Relaxed structures: InAs0.3125P0.6875/Si0.125Ge0.75Sn0.125 on In0.875Ga0.125P(110)

Each layer is strained to the substrate's lattice, and an alloy is one quasirandom cell.

Bulk InAs0.3125P0.6875, strained in its (110) plane (5 As, 16 In and 11 P atoms), relaxed in r2SCAN+rVV10:
32
Lattice="8.2434 0 0 0 11.658 0 0 0 8.5375" pbc="T T T"
In 4.118 5.895 1.016
In 0.006 11.637 1.018
In 4.115 0.005 1.066
As 2.056 4.345 1.054
As 6.188 4.353 1.052
In 0.004 5.925 1.067
P 2.064 10.182 1.053
P 6.179 10.183 1.053
As 0.009 1.4 3.207
P 4.11 1.397 3.208
In 2.102 2.933 3.247
In 6.139 2.894 3.203
P 0.007 7.304 3.21
As 4.117 7.3 3.21
In 2.023 8.821 3.201
In 6.223 8.812 3.206
In 0.04 5.888 5.337
P 2.064 10.181 5.35
P 6.179 10.181 5.35
In 4.122 11.652 5.337
P 2.057 4.356 5.353
As 6.187 4.356 5.351
In 4.082 5.859 5.387
In -0.001 11.626 5.383
In 2.059 2.885 7.427
P 0.01 1.406 7.463
P 4.112 1.4 7.464
In 6.185 2.846 7.468
P 0.006 7.305 7.462
P 4.116 7.312 7.461
In 2.063 8.777 7.47
In 6.181 8.767 7.465

Bulk Si0.125Ge0.75Sn0.125, strained in its (110) plane (24 Ge, 4 Si and 4 Sn atoms), relaxed in r2SCAN+rVV10:
32
Lattice="8.2434 0 0 0 11.658 0 0 0 8.0565" pbc="T T T"
Ge 6.245 4.481 0.899
Ge 4.107 5.768 0.914
Ge 4.103 11.535 0.91
Sn 0.021 0.027 1.006
Ge 1.993 4.405 0.986
Si 0.01 5.892 1.001
Ge 2.102 10.107 0.964
Ge 6.143 10.129 0.982
Sn 4.03 1.399 3.015
Sn 6.277 2.983 3.028
Si 0.006 7.278 2.998
Sn 4.12 7.272 3.043
Ge 6.289 8.749 3.034
Ge 1.959 8.755 3.029
Si 0.103 1.486 3.124
Ge 1.968 3.011 3.068
Ge 0.025 0.028 5.049
Ge 0.036 5.869 5.041
Si 2.035 4.4 5.064
Ge 6.194 4.479 5.137
Ge 4.071 5.739 5.131
Ge 2.023 10.179 5.075
Ge 6.232 10.201 5.056
Ge 4.112 11.543 5.124
Ge 4.116 1.457 7.046
Ge 0.001 1.557 6.965
Ge 2.045 2.943 7.012
Ge 6.192 2.934 7.033
Ge 4.1 7.274 7.029
Ge 2.05 8.681 7.037
Ge 6.194 8.681 7.033
Ge 0.02 7.283 7.073

A superlattice of the two layers (10 As, 48 Ge, 32 In, 22 P, 8 Si and 8 Sn atoms), relaxed in r2SCAN:
128
Lattice="8.2434 0 0 0 11.658 0 0 0 33.1881" pbc="T T T"
As 2.071 4.231 0.998
As 6.176 4.219 1.039
In 4.128 5.839 1.006
In 8.241 5.83 1.042
P 2.066 10.083 0.997
P 6.174 10.065 0.984
In 4.12 11.622 1.031
In 8.241 11.571 0.966
As 0.011 1.225 3.223
P 4.107 1.223 3.249
In 6.138 2.712 3.181
In 2.102 2.764 3.2
P 0.009 7.147 3.225
In 2.023 8.67 3.155
In 6.221 8.655 3.159
As 4.114 7.145 3.252
P 2.056 4.194 5.316
As 6.19 4.199 5.318
P 2.061 10.014 5.326
P 6.182 10.015 5.323
In 0.043 5.734 5.354
In 4.081 5.695 5.414
In 0.001 11.463 5.401
In 4.12 11.483 5.371
In 2.058 2.731 7.405
In 6.186 2.693 7.44
In 2.06 8.607 7.448
In 6.184 8.599 7.444
P 4.112 1.245 7.481
P 0.01 1.252 7.468
P 0.006 7.134 7.487
P 4.116 7.147 7.479
As 2.055 4.177 9.585
As 6.19 4.193 9.567
In 4.115 5.731 9.57
In 0.008 5.764 9.641
P 2.06 10.017 9.565
P 6.183 10.019 9.57
In 0.006 11.476 9.553
In 4.114 11.493 9.611
In 6.14 2.711 11.697
As 4.115 7.16 11.747
In 2.017 8.673 11.719
In 6.228 8.66 11.73
As 0.009 1.219 11.75
P 4.11 1.219 11.76
In 2.1 2.754 11.775
P 0.008 7.144 11.794
As 6.17 4.175 13.833
P 2.073 4.182 13.874
In 0.035 5.683 13.909
In 4.084 5.691 13.897
P 2.069 10.016 13.877
P 6.175 9.999 13.894
In 4.127 11.503 13.913
In 8.238 11.455 13.939
P 0.008 1.373 15.937
P 4.112 7.106 16.012
In 2.072 8.626 16.007
In 6.176 8.622 16.044
P 4.113 1.287 16.053
In 6.18 2.829 16.061
In 2.062 2.864 16.059
P 0.015 7.121 16.074
Ge 6.265 4.613 17.976
Ge 4.107 5.847 17.994
Ge 4.097 11.614 18.008
Sn 0.032 0.111 18.109
Ge 1.972 4.529 18.104
Si 0.011 6.009 18.068
Ge 2.102 10.2 18.066
Ge 6.146 10.248 18.095
Sn 4.029 1.579 20.053
Sn 6.28 3.154 20.121
Si 0.006 7.439 20.053
Sn 4.122 7.436 20.082
Ge 1.956 8.906 20.141
Ge 6.294 8.905 20.145
Si 0.106 1.661 20.177
Ge 1.967 3.183 20.183
Ge 0.023 0.185 22.101
Ge 0.034 6.022 22.099
Ge 4.112 0.05 22.168
Si 2.035 4.562 22.168
Ge 6.194 4.632 22.238
Ge 4.072 5.899 22.183
Ge 2.024 10.339 22.169
Ge 6.229 10.36 22.152
Ge 0.002 1.708 24.027
Ge 4.113 1.615 24.104
Ge 2.042 3.101 24.105
Ge 6.193 3.086 24.132
Ge 0.018 7.445 24.13
Ge 4.1 7.439 24.089
Ge 2.049 8.847 24.133
Ge 6.194 8.846 24.126
Ge 4.104 0.039 26.033
Ge 4.107 5.924 26.03
Sn 0.021 0.188 26.137
Ge 1.99 4.568 26.125
Ge 6.245 4.636 26.054
Si 0.008 6.051 26.114
Ge 2.104 10.265 26.126
Ge 6.141 10.286 26.137
Sn 4.028 1.568 28.136
Si 0.006 7.431 28.103
Si 0.102 1.665 28.246
Ge 1.969 3.184 28.21
Sn 6.272 3.159 28.206
Sn 4.121 7.403 28.176
Ge 1.963 8.894 28.185
Ge 6.286 8.891 28.184
Ge 0.041 6.052 30.148
Ge 4.109 0.037 30.231
Ge 0.028 0.192 30.15
Si 2.022 4.569 30.214
Ge 2.018 10.349 30.212
Ge 6.236 10.383 30.179
Ge 6.209 4.657 30.332
Ge 4.068 5.908 30.3
Ge 4.117 1.587 32.147
Ge 2.04 2.987 32.07
Ge 6.2 2.977 32.127
Ge 6.2 8.844 32.138
Ge 0.003 1.584 32.151
Ge 0.011 7.448 32.17
Ge 4.109 7.478 32.177
Ge 2.043 8.846 32.178
